Relaxed structures from a DFT study of an O vacancy in a stack of amorphous Al2O3 between TiN(001) electrodes

They can include metastable forms and reference structures, such as a clean host or a free molecule. Learned potentials proposed many of the starting structures, and made any amorphous part.

A periodic cell (Al68N65O101Ti65), relaxed in r2SCAN:
299
Lattice="10.79 0 0 0 10.79 0 0.0712 -0.8978 25.9764" pbc="T T T"
N 6.675 0.224 0.046
N 8.295 2.716 0.028
Ti 10.272 3.112 0.02
Ti 7.815 4.777 0
Ti 1.208 5.699 0.041
N 0.834 7.705 0.013
N 9.12 9.348 0.034
Ti 8.696 0.621 0.069
Ti 2.068 1.442 0.087
Ti 5.502 6.502 0.07
N 7.477 6.91 0.079
Ti 9.508 7.319 0.055
Ti 2.902 8.161 0.102
Ti 7.118 8.979 0.137
Ti 0.349 9.701 0.119
Ti 4.637 10.63 0.094
Ti 4.146 1.903 2.049
Ti 1.66 3.559 2.048
N 3.74 3.976 2.045
Ti 3.329 6.046 2.016
Ti 6.651 0.246 2.148
N 8.725 0.65 2.147
Ti 0.005 1.077 2.097
N 2.076 1.484 2.103
N 6.229 2.316 2.082
Ti 8.308 2.727 2.135
N 10.376 3.142 2.085
Ti 5.816 4.394 2.096
N 7.886 4.799 2.11
Ti 9.956 5.204 2.084
N 1.25 5.631 2.073
N 5.405 6.467 2.121
N 9.551 7.285 2.141
Ti 0.848 7.698 2.116
N 2.909 8.122 2.128
Ti 4.985 8.547 2.08
N 7.061 8.956 2.139
N 0.423 9.777 2.15
Ti 2.497 10.195 2.091
N 4.573 10.619 2.117
Ti 7.469 6.872 2.156
Ti 9.14 9.356 2.17
N 6.648 0.239 4.243
N 10.793 1.071 4.235
Ti 2.079 1.488 4.184
N 4.158 1.906 4.189
Ti 6.229 2.32 4.224
N 8.308 2.727 4.222
Ti 10.379 3.146 4.209
N 1.663 3.561 4.19
Ti 3.74 3.98 4.186
N 5.814 4.391 4.201
Ti 7.886 4.8 4.229
N 9.965 5.213 4.204
Ti 1.26 5.638 4.197
N 3.324 6.046 4.203
Ti 5.382 6.462 4.222
N 0.833 7.699 4.249
Ti 2.914 8.112 4.211
N 4.986 8.535 4.232
Ti 0.422 9.776 4.239
N 2.497 10.197 4.197
Ti 4.566 10.615 4.213
Ti 8.729 0.656 4.261
N 7.475 6.877 4.255
Ti 9.561 7.28 4.258
Ti 7.055 8.948 4.271
N 9.131 9.365 4.272
N 4.564 -0.176 6.288
Ti 6.652 0.211 6.343
N 2.08 1.481 6.266
Ti 4.138 1.908 6.318
N 6.233 2.314 6.291
Ti 8.32 2.72 6.325
N 10.389 3.148 6.34
Ti 1.671 3.569 6.325
N 3.737 3.973 6.268
Ti 5.79 4.399 6.306
N 7.892 4.808 6.323
Ti 9.993 5.216 6.32
N 1.254 5.633 6.321
N 5.39 6.462 6.32
N 2.906 8.118 6.325
N 7.054 8.95 6.34
N 0.416 9.778 6.315
Ti 2.49 10.196 6.305
N 8.724 0.653 6.355
Ti 10.803 1.08 6.381
Ti 3.323 6.031 6.386
Ti 7.463 6.899 6.366
N 9.549 7.285 6.362
Ti 0.84 7.697 6.384
Ti 4.975 8.529 6.391
Ti 9.122 9.366 6.374
Ti 4.481 -0.192 8.298
Ti 2.084 1.445 8.285
Ti 6.286 2.4 8.3
Ti 3.79 3.946 8.296
Ti 7.899 4.75 8.34
Ti 0.468 9.731 8.319
Ti 8.749 0.727 8.382
Ti 10.302 3.229 8.416
N 5.825 4.388 8.45
N 9.964 5.234 8.431
Ti 1.239 5.659 8.364
Ti 5.397 6.416 8.351
Ti 9.585 7.219 8.376
Ti 2.87 8.164 8.389
Ti 7.012 8.94 8.365
N 2.473 10.206 8.422
N 6.649 0.247 8.516
N 4.151 1.888 8.502
N 8.312 2.74 8.497
N 1.659 3.583 8.52
N 3.365 6.012 8.637
N 7.479 6.862 8.622
N 9.121 9.338 8.581
N 0.023 1.052 8.671
N 0.822 7.692 8.718
N 4.938 8.553 8.736
Al 6.574 0.401 10.385
Al 4.096 1.878 10.417
O 4.733 -0.079 10.456
Al 0.552 0.717 10.457
O 2.136 1.587 10.459
O 6.077 2.23 10.475
O 10.587 3.522 10.527
Al 1.624 3.611 10.479
O 3.576 3.798 10.487
Al 3.589 5.683 10.521
Al 7.265 6.799 10.506
O 7.236 8.795 10.546
Al 9.117 9.326 10.546
O 8.481 0.343 10.555
O 7.871 4.99 10.641
O 5.427 6.428 10.641
O 2.773 8.227 10.593
Al 4.402 8.918 10.632
O 0.247 9.731 10.593
Al 0.929 8.014 10.705
O 1.661 5.557 10.781
O 9.697 7.542 10.897
Al 6.794 3.654 11.296
Al 9.347 4.288 11.469
O 10.493 1.155 11.941
O 8.274 2.883 11.982
O 6.735 0.12 12.21
Al 8.684 1.127 12.173
O 4.327 1.81 12.214
O 1.616 3.303 12.299
O 3.61 6.039 12.312
O 5.156 8.573 12.307
O 7.334 7.073 12.387
Al 6.938 9.001 12.359
Al 1.864 5.942 12.538
Al 5.381 6.461 12.525
O 5.919 4.579 12.566
O 0.95 7.548 12.632
O 8.761 9.205 12.576
Al 9.221 7.261 12.733
O 9.78 5.425 12.823
Al 3.045 2.604 12.983
Al 0.542 2.115 13.076
Al 5.522 0.93 13.193
O 2.01 1.295 13.661
O 8.87 0.64 13.916
Al 5.643 3.68 14.05
O 1.508 5.077 14.003
O 4.474 -0.106 14.11
O 6.347 2.145 14.072
O 10.166 2.912 14.151
O 2.939 8.817 14.184
O 3.837 3.517 14.261
O 5.186 7.027 14.269
Al 1.263 8.281 14.258
Al 4.776 8.82 14.267
Al 2.705 -0.185 14.404
Al 10.628 4.659 14.412
Al 8.608 9.673 14.402
O 6.76 9.392 14.454
O 9.345 7.962 14.584
O 0.815 9.952 14.798
Al 9.132 1.765 15.246
O 6.23 4.745 15.35
Al 2.63 4.119 15.44
O 9.437 5.422 15.514
O 0.898 7.152 15.545
Al 4.96 5.996 15.626
O 3.235 5.689 15.919
O 0.952 3.918 15.997
O 2.643 0.558 16.056
Al 7.927 4.727 16.129
Al 9.97 7.104 16.127
O 8.34 -0.239 16.154
O 8.105 2.895 16.246
O 4.862 9.074 16.231
Al 6.419 10.062 16.237
Al 0.9 0.103 16.257
O 10.528 1.444 16.407
O 5.803 1.013 16.634
Al 4.038 1.395 16.816
O 3.494 3.102 16.884
Al 1.836 6.264 16.934
O 5.197 6.563 17.24
O 9.886 8.596 17.242
Al 0.369 2.907 17.281
Al 6.833 2.258 17.408
O 7.755 5.748 17.491
Al 4.21 8.036 17.534
O 2.45 7.837 17.621
O 0.191 6.54 17.753
Al 8.736 9.817 17.782
O 1.069 -0.588 17.868
O 7.001 9.389 17.858
O 6.037 3.667 18.099
Al 0.737 8.394 18.135
Al 6.222 5.463 18.207
O 1.927 4.964 18.259
O 3.845 0.753 18.42
O 1.545 2.213 18.4
O 10.07 3.784 18.368
Al 2.86 3.511 18.601
Al 2.102 0.567 18.712
O 7.913 1.495 18.689
Al 0.218 5.28 19.098
O 4.744 8.111 19.208
Al 8.93 2.84 19.351
Al 6.291 8.885 19.401
O 9.254 9.941 19.515
O 5.481 5.518 19.805
O 0.473 8.31 19.888
O 9.636 6.168 20.021
O 5.744 1.922 20.065
O 3.755 3.339 20.102
O 7.761 3.892 20.116
O 5.766 -0.465 20.197
Al 4.339 0.746 20.236
Al 6.998 0.793 20.197
Al 5.711 3.695 20.161
O 7.54 7.978 20.188
O 2.504 0.233 20.302
Al 9.432 8.005 20.259
O 10.021 1.941 20.416
Al 4.5 6.839 20.521
O 0.907 4.461 20.603
O 2.776 6.733 20.66
Al 9.657 0.238 20.928
Al 8.65 5.115 21.054
Al 1.72 8.027 21.156
Al 0.197 3.046 21.518
O 7.991 0.373 21.573
O 5.358 7.565 21.876
O 0.174 0.033 22.018
Al 2.02 0.374 21.987
O 4.015 1.127 21.993
O 1.74 2.31 22.037
Al 3.784 3.105 22.042
O 5.575 3.711 21.983
Al 1.622 5.387 21.974
Al 7.274 7.684 21.987
O 9.164 8.189 22.01
O 9.651 4.086 22.064
O 7.485 5.906 22.066
O 2.379 9.316 22.102
O 0.824 6.937 22.235
O 3.227 4.843 22.445
Al 6.607 4.674 23.078
Al 10.351 7.666 23.238
Al 7.408 -0.202 23.286
O 6.835 8.827 23.335
O 0.946 4.4 23.533
Al 5.067 8.157 23.614
Al 4.432 0.888 23.797
O 6.218 0.976 23.824
O 3.566 2.658 23.847
Al 10.726 0.128 23.886
O 1.989 0.364 23.857
O 10.681 2.021 23.907
Al 1.632 2.637 23.916
Al 9.78 4.486 23.851
Al 3.73 5.639 23.922
O 5.483 5.717 23.94
O 3.305 7.401 23.854
Al 2.465 9.197 23.908
O 4.297 9.783 23.9
O 8.972 -0.226 24.011
O 7.971 4.041 23.988
O 9.653 6.285 24.004
O 0.512 8.985 23.998
N 3.383 5.172 25.712
N 4.236 0.979 25.826
N 10.021 4.295 25.827
N 5.134 7.712 25.799
N 10.86 0.149 25.926
N 1.727 2.656 25.857
N 5.885 3.494 25.926
N 2.541 9.277 25.896
Ti 6.377 1.411 25.964
Ti 3.898 3.067 25.96

A periodic cell (Al68N65O101Ti65), relaxed in r2SCAN:
299
Lattice="10.79 0 0 0 10.79 0 0.0712 -0.8978 25.9764" pbc="T T T"
N 6.678 0.223 0.046
N 8.299 2.714 0.029
Ti 10.277 3.111 0.023
Ti 7.82 4.775 0.001
Ti 1.21 5.697 0.044
N 0.837 7.703 0.014
N 9.124 9.347 0.035
Ti 8.7 0.621 0.07
Ti 2.07 1.44 0.089
Ti 5.507 6.5 0.068
N 7.481 6.908 0.079
Ti 9.513 7.316 0.058
Ti 2.903 8.16 0.101
Ti 7.123 8.978 0.135
Ti 0.352 9.699 0.121
Ti 4.641 10.63 0.094
Ti 1.664 3.557 2.05
N 3.744 3.975 2.048
Ti 3.333 6.043 2.019
Ti 6.657 0.246 2.149
N 8.73 0.648 2.148
Ti 0.009 1.075 2.099
N 2.08 1.483 2.105
Ti 4.149 1.903 2.051
N 6.233 2.315 2.083
Ti 8.313 2.726 2.138
N 10.381 3.141 2.089
Ti 5.821 4.393 2.097
N 7.891 4.798 2.112
Ti 9.961 5.203 2.087
N 1.255 5.63 2.077
N 5.409 6.464 2.12
N 9.556 7.284 2.144
Ti 0.852 7.697 2.119
N 2.913 8.121 2.127
Ti 4.989 8.544 2.08
N 7.066 8.954 2.137
Ti 2.499 10.194 2.091
N 4.577 10.618 2.115
Ti 7.474 6.869 2.156
Ti 9.146 9.355 2.17
N 0.428 9.776 2.153
N 6.654 0.24 4.24
N 10.798 1.071 4.239
Ti 2.083 1.486 4.187
N 4.163 1.905 4.191
Ti 6.234 2.321 4.226
N 8.313 2.727 4.225
Ti 10.385 3.146 4.214
N 1.668 3.559 4.196
Ti 3.745 3.976 4.189
N 5.819 4.389 4.205
Ti 7.893 4.798 4.233
N 9.971 5.212 4.21
Ti 1.266 5.635 4.202
N 3.33 6.043 4.204
Ti 5.389 6.458 4.221
Ti 2.92 8.111 4.211
N 4.993 8.534 4.222
Ti 0.427 9.775 4.242
N 2.501 10.196 4.198
Ti 4.57 10.616 4.211
Ti 8.736 0.657 4.261
N 7.482 6.875 4.255
Ti 9.565 7.277 4.261
N 0.839 7.698 4.258
Ti 7.064 8.948 4.268
N 9.138 9.364 4.274
N 4.57 -0.178 6.285
Ti 6.661 0.218 6.336
N 2.085 1.48 6.275
Ti 4.143 1.905 6.321
N 6.239 2.313 6.296
Ti 8.327 2.72 6.328
N 10.395 3.149 6.348
Ti 1.676 3.573 6.336
N 3.743 3.971 6.274
Ti 5.796 4.396 6.312
N 7.899 4.807 6.328
Ti 10.002 5.22 6.33
N 1.261 5.632 6.331
N 5.4 6.461 6.321
N 2.915 8.115 6.316
N 7.06 8.951 6.33
N 0.422 9.775 6.319
Ti 2.493 10.191 6.306
N 8.732 0.653 6.357
Ti 0.018 1.074 6.389
Ti 3.329 6.029 6.387
Ti 7.474 6.899 6.364
N 9.557 7.285 6.371
Ti 0.844 7.692 6.387
Ti 4.983 8.528 6.371
Ti 9.131 9.364 6.378
Ti 4.486 -0.192 8.295
Ti 2.088 1.433 8.296
Ti 6.295 2.391 8.31
Ti 3.802 3.937 8.304
Ti 7.9 4.755 8.348
Ti 7.025 8.947 8.341
Ti 0.463 9.723 8.323
Ti 8.752 0.726 8.385
Ti 10.306 3.232 8.425
N 9.967 5.234 8.442
Ti 1.248 5.663 8.384
Ti 5.418 6.415 8.35
Ti 9.587 7.218 8.399
Ti 2.905 8.168 8.371
N 2.477 10.199 8.424
N 6.66 0.249 8.498
N 4.154 1.88 8.505
N 8.318 2.741 8.5
N 1.665 3.578 8.525
N 5.833 4.386 8.467
N 3.383 6.01 8.63
N 7.475 6.877 8.615
N 4.965 8.551 8.638
N 9.115 9.337 8.606
N 0.025 1.04 8.684
N 0.84 7.693 8.814
O 4.765 -0.12 10.437
Al 6.59 0.316 10.389
Al 4.124 1.845 10.417
Al 0.542 0.704 10.47
O 2.134 1.573 10.469
O 6.081 2.2 10.471
O 10.588 3.532 10.537
Al 1.635 3.607 10.476
O 3.595 3.79 10.49
Al 3.607 5.687 10.514
Al 7.397 6.836 10.53
O 8.493 0.341 10.559
O 7.85 4.982 10.64
O 5.429 6.568 10.636
O 2.944 8.23 10.566
Al 4.623 8.822 10.59
O 7.044 8.958 10.568
Al 9.072 9.322 10.562
O 0.236 9.69 10.642
Al 1.185 8.131 10.699
O 1.688 5.542 10.76
O 9.227 7.455 10.84
Al 6.781 3.64 11.282
Al 9.331 4.291 11.463
O 10.48 1.156 11.946
O 8.264 2.886 11.984
O 6.759 0.172 12.247
Al 8.657 1.13 12.181
O 4.323 1.79 12.215
O 1.616 3.316 12.296
O 3.616 6.044 12.302
O 7.244 7.106 12.444
O 5.136 8.616 12.376
Al 6.901 9.05 12.432
O 5.904 4.589 12.539
Al 1.867 5.942 12.508
Al 5.384 6.497 12.53
O 0.972 7.582 12.538
O 8.743 9.205 12.571
O 9.735 5.451 12.817
Al 9.096 7.249 12.752
Al 3.044 2.606 12.966
Al 0.533 2.131 13.064
Al 5.518 0.946 13.219
O 1.999 1.31 13.658
O 8.874 0.652 13.93
Al 5.632 3.706 14.033
O 1.477 5.116 13.978
O 4.466 -0.085 14.144
O 6.333 2.172 14.091
O 10.157 2.938 14.134
O 3.825 3.528 14.245
Al 1.228 8.295 14.221
O 2.901 8.841 14.17
O 5.145 7.035 14.285
Al 4.734 8.824 14.267
Al 2.689 -0.167 14.4
Al 10.611 4.686 14.394
Al 8.617 9.69 14.421
O 6.767 9.405 14.453
O 9.325 7.961 14.575
O 0.771 9.96 14.784
Al 9.137 1.804 15.232
O 6.22 4.763 15.339
Al 2.636 4.101 15.451
O 9.423 5.43 15.51
O 0.882 7.17 15.523
Al 4.943 6 15.632
O 3.219 5.681 15.912
O 0.951 3.924 15.982
O 2.617 0.557 16.057
Al 7.912 4.737 16.127
Al 9.96 7.107 16.123
O 8.334 -0.261 16.162
Al 0.874 0.103 16.25
O 8.098 2.907 16.244
O 4.851 9.072 16.231
Al 6.414 10.055 16.239
O 10.519 1.46 16.396
O 5.8 1.007 16.637
Al 4.032 1.38 16.808
O 3.491 3.091 16.877
Al 1.825 6.264 16.917
O 5.176 6.558 17.248
O 9.873 8.587 17.245
Al 0.369 2.917 17.273
Al 6.828 2.258 17.404
O 7.743 5.758 17.488
Al 4.199 8.037 17.54
O 2.439 7.835 17.612
O 0.186 6.535 17.738
Al 8.723 9.806 17.789
O 1.048 -0.587 17.862
O 6.987 9.382 17.865
O 6.033 3.669 18.095
Al 0.729 8.393 18.13
O 1.921 4.96 18.248
Al 6.213 5.465 18.209
O 3.836 0.74 18.412
O 1.539 2.214 18.393
O 10.067 3.786 18.362
Al 2.854 3.509 18.599
Al 2.09 0.565 18.703
O 7.909 1.494 18.685
Al 0.215 5.279 19.091
O 4.731 8.108 19.215
Al 8.929 2.837 19.346
Al 6.28 8.881 19.41
O 9.248 9.936 19.518
O 5.477 5.516 19.809
O 0.47 8.305 19.883
O 9.633 6.167 20.015
O 5.736 1.919 20.055
O 3.75 3.337 20.098
O 7.76 3.889 20.113
O 5.76 -0.466 20.202
Al 4.332 0.742 20.231
Al 6.993 0.792 20.195
Al 5.709 3.692 20.158
O 7.534 7.975 20.191
O 2.493 0.238 20.296
Al 9.427 8.004 20.259
O 10.021 1.94 20.41
Al 4.494 6.833 20.527
O 0.909 4.463 20.596
O 2.769 6.725 20.664
Al 9.655 0.239 20.928
Al 8.649 5.112 21.051
Al 1.716 8.026 21.154
Al 0.199 3.047 21.511
O 7.987 0.376 21.571
O 5.356 7.56 21.879
O 0.172 0.033 22.018
Al 2.02 0.374 21.985
O 4.01 1.123 21.989
O 1.741 2.312 22.036
Al 3.781 3.101 22.041
O 5.574 3.703 21.98
Al 1.627 5.391 21.966
Al 7.272 7.68 21.989
O 9.162 8.186 22.01
O 9.653 4.085 22.061
O 7.485 5.901 22.065
O 2.379 9.315 22.098
O 0.82 6.936 22.233
O 3.229 4.841 22.443
Al 6.608 4.667 23.077
Al 10.35 7.665 23.239
Al 7.408 -0.201 23.286
O 6.835 8.827 23.335
O 0.947 4.4 23.531
Al 5.066 8.156 23.617
Al 4.432 0.887 23.796
O 6.218 0.976 23.825
O 3.567 2.655 23.846
Al 9.783 4.485 23.849
Al 10.728 0.128 23.886
O 1.99 0.361 23.855
O 10.683 2.019 23.91
Al 1.631 2.64 23.916
Al 3.73 5.635 23.923
O 5.484 5.708 23.94
O 3.305 7.398 23.854
Al 2.465 9.197 23.906
O 4.297 9.782 23.899
O 8.972 -0.227 24.011
O 7.974 4.038 23.987
O 9.654 6.284 24.005
O 0.513 8.983 23.998
N 3.386 5.17 25.714
N 4.238 0.977 25.827
N 10.025 4.293 25.828
N 5.138 7.711 25.795
N 0.073 0.147 25.927
N 1.73 2.655 25.857
N 5.889 3.492 25.928
N 2.544 9.276 25.896
Ti 6.38 1.409 25.964
Ti 3.9 3.064 25.962

A periodic cell (Al68N65O101Ti65), relaxed in r2SCAN:
299
Lattice="10.79 0 0 0 10.79 0 0.0712 -0.8978 25.9764" pbc="T T T"
N 6.674 0.22 0.047
N 8.293 2.713 0.029
Ti 10.277 3.109 0.022
Ti 1.206 5.695 0.031
N 0.833 7.701 0.019
N 9.119 9.346 0.035
Ti 8.694 0.616 0.067
Ti 2.067 1.438 0.088
Ti 5.5 6.495 0.066
N 7.478 6.905 0.082
Ti 9.508 7.317 0.051
Ti 2.897 8.157 0.096
Ti 7.119 8.977 0.134
Ti 0.349 9.699 0.12
Ti 4.636 10.628 0.096
Ti 1.658 3.556 2.049
N 3.739 3.971 2.048
Ti 3.329 6.042 2.015
Ti 6.65 0.247 2.149
N 8.726 0.646 2.145
Ti 10.793 1.075 2.113
N 2.076 1.48 2.106
Ti 4.147 1.9 2.066
N 6.229 2.311 2.085
Ti 8.306 2.724 2.135
N 10.375 3.139 2.085
Ti 5.817 4.386 2.101
N 7.885 4.794 2.108
Ti 9.955 5.2 2.087
N 1.25 5.625 2.073
N 5.405 6.46 2.114
N 9.55 7.28 2.14
Ti 0.848 7.689 2.125
N 2.91 8.117 2.122
Ti 4.985 8.54 2.097
N 7.06 8.951 2.131
Ti 2.495 10.19 2.086
N 4.572 10.616 2.115
Ti 7.47 6.863 2.152
Ti 9.142 9.349 2.171
N 0.424 9.771 2.151
N 6.649 0.235 4.247
N 10.793 1.064 4.22
Ti 2.078 1.479 4.192
N 4.156 1.9 4.204
Ti 6.233 2.314 4.231
N 8.307 2.722 4.223
Ti 10.38 3.144 4.199
N 1.666 3.554 4.2
Ti 3.737 3.971 4.194
N 5.811 4.382 4.207
Ti 7.884 4.793 4.235
N 9.965 5.208 4.204
Ti 1.263 5.63 4.211
N 3.323 6.038 4.203
Ti 5.382 6.449 4.209
N 7.476 6.87 4.248
Ti 2.911 8.111 4.21
N 4.987 8.532 4.199
Ti 0.426 9.769 4.236
N 2.495 10.193 4.205
Ti 4.559 10.617 4.204
Ti 8.73 0.651 4.255
Ti 9.557 7.275 4.261
N 0.832 7.695 4.25
Ti 7.062 8.946 4.26
N 9.133 9.361 4.276
N 4.565 -0.181 6.304
Ti 6.647 0.213 6.348
Ti 10.796 1.067 6.331
N 2.079 1.478 6.299
Ti 4.148 1.909 6.332
N 6.231 2.307 6.305
Ti 8.311 2.716 6.328
N 10.387 3.142 6.343
Ti 1.676 3.566 6.343
N 3.735 3.965 6.319
Ti 5.783 4.377 6.309
N 7.891 4.798 6.327
Ti 9.996 5.219 6.318
N 1.254 5.625 6.329
N 5.392 6.454 6.313
N 2.906 8.111 6.317
Ti 4.98 8.527 6.309
N 7.058 8.944 6.337
N 0.418 9.77 6.345
Ti 2.489 10.192 6.328
N 8.723 0.647 6.363
Ti 3.316 6.018 6.382
Ti 7.475 6.887 6.357
N 9.551 7.281 6.361
Ti 0.831 7.684 6.373
Ti 9.136 9.36 6.376
Ti 4.492 -0.245 8.336
Ti 2.008 1.389 8.334
Ti 6.3 2.382 8.32
Ti 7.899 4.75 8.348
Ti 5.399 6.438 8.34
Ti 8.812 0.71 8.402
Ti 10.302 3.175 8.425
Ti 3.809 3.965 8.388
N 9.961 5.23 8.418
Ti 1.217 5.645 8.372
Ti 9.559 7.223 8.373
Ti 2.943 8.195 8.365
N 4.98 8.528 8.423
Ti 6.973 8.933 8.359
Ti 0.464 9.781 8.38
N 6.646 0.226 8.537
N 10.794 1.061 8.482
N 4.16 1.881 8.486
N 8.317 2.725 8.499
N 1.655 3.559 8.504
N 5.826 4.376 8.45
N 2.479 10.19 8.477
N 3.352 6.041 8.613
N 7.471 6.861 8.606
N 9.14 9.341 8.591
N 0.816 7.686 8.658
Al 6.582 0.364 10.421
Al 4.135 1.885 10.425
Al 1.655 3.399 10.422
O 4.671 -0.043 10.454
O 2.176 1.532 10.477
O 6.115 2.218 10.476
O 10.62 3.551 10.509
O 3.518 3.695 10.482
Al 3.477 6.284 10.508
Al 7.218 6.825 10.503
O 7.224 8.802 10.509
O 8.522 0.337 10.598
O 7.867 5 10.63
O 5.396 6.481 10.634
O 2.877 8.085 10.561
Al 9.132 9.314 10.574
O 0.285 9.572 10.63
O 1.534 5.898 10.749
Al 0.849 7.743 10.691
O 9.643 7.472 10.88
Al 1.332 0.114 11.274
Al 6.841 3.631 11.309
Al 9.38 4.338 11.438
Al 3.708 9.474 11.394
O 8.369 2.884 11.938
O 10.756 1.067 12.045
Al 8.948 1.181 12.115
O 6.635 0.046 12.2
O 4.376 1.856 12.244
O 1.641 3.458 12.243
O 3.556 6.033 12.307
Al 6.841 9 12.3
O 7.253 7.091 12.379
O 5.034 8.67 12.425
Al 5.348 6.412 12.525
O 8.714 9.16 12.546
O 5.956 4.571 12.562
Al 1.804 5.873 12.552
O 0.933 7.519 12.681
O 9.763 5.439 12.835
Al 9.168 7.262 12.754
Al 3.136 2.812 12.909
Al 0.615 2.257 13.118
Al 5.553 0.949 13.23
O 8.875 0.634 13.847
O 2.104 1.566 13.756
O 1.479 5.048 14.049
O 6.409 2.163 14.085
Al 5.704 3.698 14.067
Al 2.694 -0.125 14.228
O 4.494 -0.069 14.152
O 10.143 2.925 14.155
O 3.901 3.663 14.248
O 5.175 6.999 14.274
Al 1.29 8.303 14.255
O 2.962 8.817 14.285
Al 4.78 8.824 14.346
Al 8.582 9.682 14.346
Al 10.593 4.661 14.464
O 6.765 9.414 14.526
O 9.299 7.974 14.585
O 0.803 10.003 14.691
Al 9.088 1.678 15.27
Al 2.615 4.102 15.445
O 6.259 4.752 15.38
O 9.415 5.453 15.537
Al 4.935 5.965 15.624
O 0.883 7.195 15.557
O 3.209 5.68 15.937
O 2.652 0.519 15.997
O 0.927 3.942 16.035
O 8.373 -0.113 16.147
Al 9.953 7.141 16.117
Al 0.934 0.095 16.193
Al 7.935 4.724 16.172
Al 6.419 10.087 16.245
O 8.114 2.89 16.276
O 4.88 9.075 16.276
O 10.551 1.432 16.384
O 5.796 1.022 16.637
Al 4.016 1.359 16.772
O 3.473 3.076 16.857
Al 1.818 6.263 16.934
O 5.181 6.545 17.237
O 9.871 8.621 17.236
Al 0.348 2.886 17.277
Al 6.821 2.261 17.414
O 7.753 5.728 17.545
Al 4.199 8.021 17.537
O 2.444 7.826 17.642
O 1.067 -0.591 17.825
O 0.177 6.551 17.755
O 7.043 9.425 17.843
Al 8.767 9.889 17.769
O 6.014 3.66 18.121
Al 0.732 8.4 18.117
Al 6.201 5.459 18.214
O 1.927 4.97 18.272
O 3.83 0.751 18.399
O 1.531 2.211 18.403
O 10.064 3.779 18.376
Al 2.851 3.501 18.584
Al 2.087 0.56 18.688
O 7.903 1.493 18.699
Al 0.213 5.281 19.085
O 4.759 8.103 19.204
Al 8.919 2.841 19.353
Al 6.306 8.893 19.367
O 9.264 9.963 19.515
O 5.47 5.514 19.817
O 0.472 8.322 19.877
O 9.637 6.173 20.024
O 5.733 1.915 20.078
O 3.742 3.329 20.096
O 7.756 3.886 20.132
O 5.761 -0.471 20.179
Al 4.327 0.741 20.215
Al 6.99 0.789 20.2
Al 5.701 3.689 20.155
O 7.54 7.989 20.182
Al 9.43 8.013 20.246
O 2.486 0.233 20.287
O 10.017 1.947 20.418
Al 4.503 6.844 20.52
O 0.912 4.474 20.599
O 2.776 6.732 20.686
Al 9.656 0.247 20.931
Al 8.651 5.117 21.051
Al 1.712 8.04 21.145
Al 0.203 3.06 21.49
O 7.986 0.372 21.577
Al 1.648 5.417 21.942
O 5.357 7.561 21.882
O 0.172 0.038 22.025
Al 2.023 0.378 21.98
O 3.997 1.114 21.986
O 1.733 2.318 22.042
Al 3.777 3.099 22.033
O 5.568 3.705 21.983
Al 7.273 7.689 21.978
O 9.162 8.195 22.004
O 9.662 4.092 22.065
O 7.487 5.909 22.066
O 2.38 9.319 22.1
O 0.821 6.947 22.229
O 3.227 4.835 22.447
Al 6.606 4.672 23.068
Al 10.346 7.669 23.229
Al 7.408 -0.2 23.283
O 6.835 8.829 23.336
O 0.953 4.412 23.56
Al 5.066 8.16 23.609
Al 4.425 0.885 23.79
O 6.213 0.973 23.829
O 3.566 2.649 23.847
Al 9.791 4.489 23.846
Al 10.728 0.13 23.886
O 1.989 0.359 23.86
O 10.682 2.019 23.927
Al 1.626 2.649 23.915
Al 3.729 5.632 23.921
O 5.482 5.705 23.944
O 3.306 7.397 23.859
Al 2.461 9.199 23.905
O 4.294 9.782 23.904
O 8.971 -0.224 24.017
O 7.973 4.043 23.986
O 9.654 6.289 24.007
O 0.509 8.983 24.002
N 3.382 5.167 25.715
N 4.234 0.975 25.836
N 10.02 4.292 25.831
N 5.136 7.71 25.803
N 10.859 0.145 25.934
N 1.73 2.653 25.862
N 5.885 3.488 25.929
N 2.54 9.274 25.897
Ti 6.375 1.407 25.961
Ti 3.898 3.059 25.96
Ti 7.887 3.874 25.965
